Relaxed structures from a DFT study of one Ga atom on free-standing pristine monolayer 1H-TaS2

They can include metastable forms and reference structures, such as a clean host or a free molecule. Learned potentials proposed many of the starting structures, and made any amorphous part.

A slab (GaS32Ta16), relaxed in rev-vdW-DF2:
49
Lattice="13.3021 0 0 -6.6511 11.52 0 0 0 17" pbc="T T F"
S 1.669 0.954 6.001
S 4.984 0.962 6.014
S 8.315 0.956 5.992
S 11.624 0.958 6.016
S 3.327 3.842 5.982
S 6.643 3.849 6.013
S 9.976 3.841 5.976
S -0.007 3.854 6.012
S -1.659 6.718 5.993
S 1.656 6.723 6.012
S 4.991 6.716 6.002
S 8.303 6.719 6.019
S -3.331 9.604 6.008
S 0.003 9.6 5.981
S 3.317 9.605 6.005
S 6.651 9.6 5.982
Ta 0.011 1.918 7.532
Ta 3.324 1.946 7.559
Ta 6.673 1.918 7.563
Ta 9.948 1.953 7.558
Ta -1.702 4.803 7.557
Ta 1.696 4.79 7.559
Ta 4.963 4.798 7.568
Ta 8.342 4.777 7.567
Ta -3.311 7.67 7.563
Ta -0.017 7.702 7.564
Ta 3.341 7.68 7.564
Ta 6.635 7.706 7.568
Ta -5.008 10.544 7.559
Ta -1.639 10.541 7.563
Ta 5.009 10.528 7.558
Ta 1.643 10.563 7.563
S 1.666 0.957 9.127
S 4.983 0.964 9.114
S 8.318 0.958 9.135
S 11.631 0.961 9.111
S -0.006 3.848 9.116
S 3.326 3.842 9.149
S 6.644 3.848 9.121
S -1.66 6.715 9.133
S 1.657 6.721 9.116
S 4.991 6.717 9.134
S 8.304 6.719 9.116
S -3.332 9.603 9.119
S 0.003 9.6 9.147
S 3.32 9.606 9.122
S 6.651 9.599 9.149
S 9.977 3.84 9.152
Ga -0.018 1.925 11.024

A slab (GaS32Ta16), relaxed in rev-vdW-DF2:
49
Lattice="13.3021 0 0 -6.6511 11.52 0 0 0 17" pbc="T T F"
S 1.657 0.966 6.013
S 4.998 0.958 5.98
S 8.3 0.963 5.996
S 11.636 0.962 5.999
S 6.652 3.839 5.964
S 9.967 3.849 5.996
S -0.002 3.85 5.971
S 3.322 3.851 5.997
S -1.672 6.721 6
S 1.662 6.72 5.989
S 4.977 6.717 5.996
S 8.321 6.712 5.981
S -3.316 9.594 5.966
S -0.006 9.607 6
S 3.315 9.596 5.971
S 6.643 9.601 6.014
Ta 3.366 1.924 7.543
Ta 9.963 1.927 7.546
Ta -0.013 1.959 7.539
Ta 6.667 7.642 7.543
Ta -4.945 10.535 7.537
Ta 4.947 10.551 7.539
Ta 6.637 1.951 7.554
Ta -1.653 4.785 7.554
Ta 1.65 4.797 7.552
Ta 5.025 4.779 7.553
Ta 8.278 4.796 7.554
Ta -3.345 7.697 7.553
Ta 0.004 7.677 7.553
Ta 3.322 7.692 7.552
Ta -1.688 10.569 7.553
Ta 1.68 10.559 7.554
S 1.655 0.962 9.098
S 4.996 0.959 9.124
S 8.302 0.965 9.111
S 11.64 0.96 9.116
S -0.001 3.844 9.134
S 3.323 3.847 9.107
S 6.651 3.839 9.145
S 9.966 3.848 9.11
S -1.673 6.721 9.109
S 1.663 6.72 9.118
S 4.98 6.718 9.107
S 8.318 6.714 9.124
S -3.323 9.598 9.138
S -0.006 9.608 9.108
S 3.321 9.599 9.134
S 6.646 9.605 9.098
Ga -6.622 11.502 11.036

A slab (GaS32Ta16), relaxed in rev-vdW-DF2:
49
Lattice="13.3021 0 0 -6.6511 11.52 0 0 0 17" pbc="T T F"
S 1.618 0.939 6.021
S 4.958 0.933 5.997
S 8.277 0.943 6.017
S 11.606 0.933 5.985
S -0.03 3.825 5.976
S 3.282 3.835 6.001
S 6.618 3.825 5.984
S 9.933 3.83 6.003
S -1.704 6.701 6.022
S 1.632 6.696 5.987
S 4.95 6.703 6.015
S 8.279 6.694 5.996
S -3.357 9.583 5.981
S -0.04 9.585 5.998
S 3.298 9.583 5.98
S 6.607 9.585 5.993
Ta 3.309 1.911 7.53
Ta -0.073 1.934 7.554
Ta 6.609 1.927 7.556
Ta 9.976 1.908 7.56
Ta -1.675 4.747 7.564
Ta 1.599 4.787 7.556
Ta 4.975 4.763 7.557
Ta 8.263 4.777 7.565
Ta -3.384 7.683 7.563
Ta -0.008 7.66 7.559
Ta 3.269 7.683 7.56
Ta 6.638 7.671 7.56
Ta -5.014 10.498 7.554
Ta -1.709 10.524 7.555
Ta 1.649 10.513 7.56
Ta 4.943 10.543 7.56
S 1.623 0.942 9.1
S 4.956 0.936 9.126
S 8.277 0.944 9.104
S 11.608 0.936 9.134
S -0.03 3.823 9.146
S 3.284 3.83 9.123
S 6.62 3.825 9.142
S 9.934 3.829 9.124
S -1.704 6.701 9.104
S 1.631 6.695 9.133
S 4.951 6.702 9.107
S 8.279 6.696 9.131
S -3.358 9.583 9.139
S -0.042 9.585 9.121
S 3.298 9.584 9.142
S 6.61 9.586 9.127
Ga 3.26 1.892 11.024
